Relaxed point defects in MoWSi4 (P4/mmm)

Each is one defect in a periodic cell, named by the atoms that it adds and removes. Nearby atoms may have rearranged, and its site needn't be the most stable one. Unless it was free, the lattice is the bulk crystal's, which may come from another functional.

One interstitial H atom (HMo8Si32W8), relaxed in r2SCAN with the lattice free:
49
Lattice="-6.4327 -6.4274 0 -6.4327 6.4274 0 0 6.4274 -7.8085" pbc="T T T"
Mo -6.418 3.194 -7.805
Mo -9.634 6.405 -7.803
Mo -6.418 6.403 -7.803
Mo -3.202 6.405 -7.803
Mo -9.634 9.621 -7.803
Mo -6.418 9.623 -7.803
Mo -3.202 9.621 -7.803
Mo -6.418 12.831 -7.805
H -6.418 1.585 -6.901
Si -8.17 1.585 -6.483
Si -4.665 1.585 -6.483
Si -11.243 4.797 -6.518
Si -8.025 4.801 -6.518
Si -4.81 4.801 -6.518
Si -1.592 4.797 -6.518
Si -8.015 8.013 -6.517
Si -4.82 8.013 -6.517
Si -6.418 -0.046 -5.171
Si -9.648 3.212 -5.178
Si -6.418 3.217 -5.171
Si -3.187 3.212 -5.178
Si -9.62 6.386 -5.178
Si -6.418 6.406 -5.188
Si -3.216 6.386 -5.178
Si -6.418 9.62 -5.188
W -8.028 1.585 -3.907
W -4.807 1.585 -3.907
W -11.243 4.799 -3.896
W -8.025 4.799 -3.896
W -4.81 4.799 -3.896
W -1.592 4.799 -3.896
W -8.026 8.013 -3.898
W -4.81 8.013 -3.898
Si -6.418 -3.238 -2.611
Si -9.63 -0.02 -2.607
Si -6.418 -0.018 -2.606
Si -3.205 -0.02 -2.607
Si -9.63 3.191 -2.607
Si -6.418 3.189 -2.606
Si -3.205 3.191 -2.607
Si -6.418 6.408 -2.611
Si -8.025 -1.63 -1.283
Si -4.81 -1.63 -1.283
Si -11.227 1.585 -1.297
Si -8.023 1.585 -1.28
Si -4.812 1.585 -1.28
Si -1.609 1.585 -1.297
Si -8.025 4.801 -1.283
Si -4.81 4.801 -1.283
